Relaxed structures: I-42d CuInS2(110) on F-43m ZnSe(110)

1 cell of CuInS2(110) on 2 of ZnSe(110), with [1-11] along [1-1-2]; the film is strained by +2.7% and +1.7% in the plane and −1.9% along its normal. The learned potential PET-MAD placed the film on the substrate, for up to three pairs of terminations. DFT then relaxed up to 6 Å on each side of the interface, with the rest of the substrate held and the rest of the film rigid, and the same atoms of each slab alone.

The interface (12 Cu, 12 In, 24 S, 20 Se and 20 Zn atoms), relaxed in r2SCAN+rVV10:
88
Lattice="3.9914 5.6447 0 -3.9914 5.6447 0 0 0 56" pbc="T T F"
Se -0.003 4.356 7.423
Se -0.003 10.001 7.423
Zn -2 3.236 8.056
Zn 1.991 3.236 8.056
Zn 0.001 5.633 9.492
Zn 0.001 11.277 9.492
Se -1.996 7.052 9.593
Se 1.995 7.052 9.593
Se 0 4.252 11.548
Se 0 9.897 11.548
Zn -1.994 2.833 11.592
Zn 1.997 2.833 11.592
Zn 0 0 13.562
Zn 0 5.645 13.562
Se -1.996 7.056 13.562
Se 1.996 7.056 13.562
Zn -1.996 2.822 15.557
Zn 1.996 2.822 15.557
Se 0 4.234 15.557
Se 0 9.878 15.557
Zn 0 0 17.553
Zn 0 5.645 17.553
Se -1.996 7.056 17.553
Se 1.996 7.056 17.553
Zn -1.996 2.822 19.549
Zn 1.996 2.822 19.549
Se 0 4.234 19.549
Se 0 9.878 19.549
Zn -3.981 5.641 21.547
Zn -0.004 5.644 21.542
Se 1.998 7.046 21.527
Se -1.993 7.057 21.54
Zn -2 2.857 23.475
Se 0.015 4.228 23.533
Se -0.005 9.886 23.548
Zn -1.982 8.43 23.564
Se 2.008 7.021 25.445
Zn -0.07 5.675 25.496
Zn -3.906 5.632 25.574
Se -1.994 7.122 25.593
S 0.111 4.287 27.408
In -2.066 2.996 27.492
Cu 2.05 3.002 27.506
S -0.112 10.024 27.511
Cu 0 0.146 29.328
S -2.119 7.166 29.273
In -0.01 5.838 29.394
S 2.112 7.158 29.481
S 0.106 9.994 31.158
Cu -2.011 2.985 31.274
In 1.995 2.993 31.28
S -0.121 4.338 31.376
S 1.879 7.165 33.074
In -0.006 0.164 33.179
Cu -0.005 5.801 33.18
S -1.89 7.162 33.287
S 0.107 4.34 34.98
In -2.001 2.987 35.088
Cu 1.991 2.977 35.086
S -0.117 9.988 35.193
S -2.112 7.165 36.888
Cu -0.005 0.156 36.995
In -0.006 5.809 36.993
S 2.102 7.162 37.102
S 0.107 9.984 38.795
Cu -2.001 2.977 38.901
In 1.99 2.987 38.903
S -0.117 4.343 39.008
S 1.879 7.165 40.703
In -0.006 0.164 40.808
Cu -0.005 5.801 40.809
S -1.89 7.162 40.916
S 0.107 4.34 42.609
In -2.001 2.987 42.717
Cu 1.991 2.977 42.716
S -0.117 9.988 42.823
S -2.105 7.166 44.505
In -0.021 5.788 44.636
Cu 0.011 0.16 44.658
S 2.092 7.142 44.719
S 0.183 9.918 46.406
In 2.047 3.014 46.523
S -0.128 4.265 46.618
Cu 2.016 8.414 46.668
In -0.136 0.584 47.873
Cu 0.017 6.14 47.855
S -1.925 7.15 48.479
S 1.812 7.215 48.595

The strained slab of I-42d CuInS2(110) alone (12 Cu, 12 In and 24 S atoms), relaxed in r2SCAN+rVV10:
48
Lattice="3.9914 5.6447 0 -3.9914 5.6447 0 0 0 34.56" pbc="T T F"
S -0.201 10.03 6.641
S 0.078 4.327 6.736
In -2.13 3.411 7.332
Cu 2 3.305 7.353
Cu -3.945 5.619 8.538
S -2.114 7.09 8.611
In 0.055 5.831 8.7
S 2.183 7.101 8.808
S 0.103 9.963 10.5
Cu -1.985 2.963 10.573
In 1.977 2.97 10.6
S -0.113 4.344 10.718
S 1.877 7.161 12.406
In -0.008 0.16 12.511
Cu -0.008 5.796 12.512
S -1.892 7.158 12.619
S 0.104 4.335 14.312
In -2.004 2.983 14.42
Cu 1.988 2.973 14.418
S -0.119 9.984 14.525
S -2.115 7.161 16.221
Cu -0.008 0.152 16.327
In -0.008 5.805 16.326
S 2.099 7.158 16.434
S 0.104 9.98 18.127
Cu -2.003 2.973 18.233
In 1.988 2.983 18.235
S -0.119 4.339 18.34
S 1.877 7.161 20.035
In -0.008 0.16 20.14
Cu -0.008 5.796 20.141
S -1.892 7.158 20.249
S 0.104 4.335 21.941
In -2.004 2.983 22.049
Cu 1.988 2.973 22.048
S -0.119 9.984 22.155
S -2.108 7.162 23.837
Cu 0.009 0.156 23.99
In -0.024 5.784 23.968
S 2.09 7.137 24.051
S 0.18 9.914 25.738
In 2.044 3.01 25.855
S -0.13 4.261 25.95
Cu 2.014 8.41 26
In -0.139 0.58 27.205
Cu 0.014 6.136 27.187
S -1.928 7.146 27.811
S 1.81 7.211 27.927
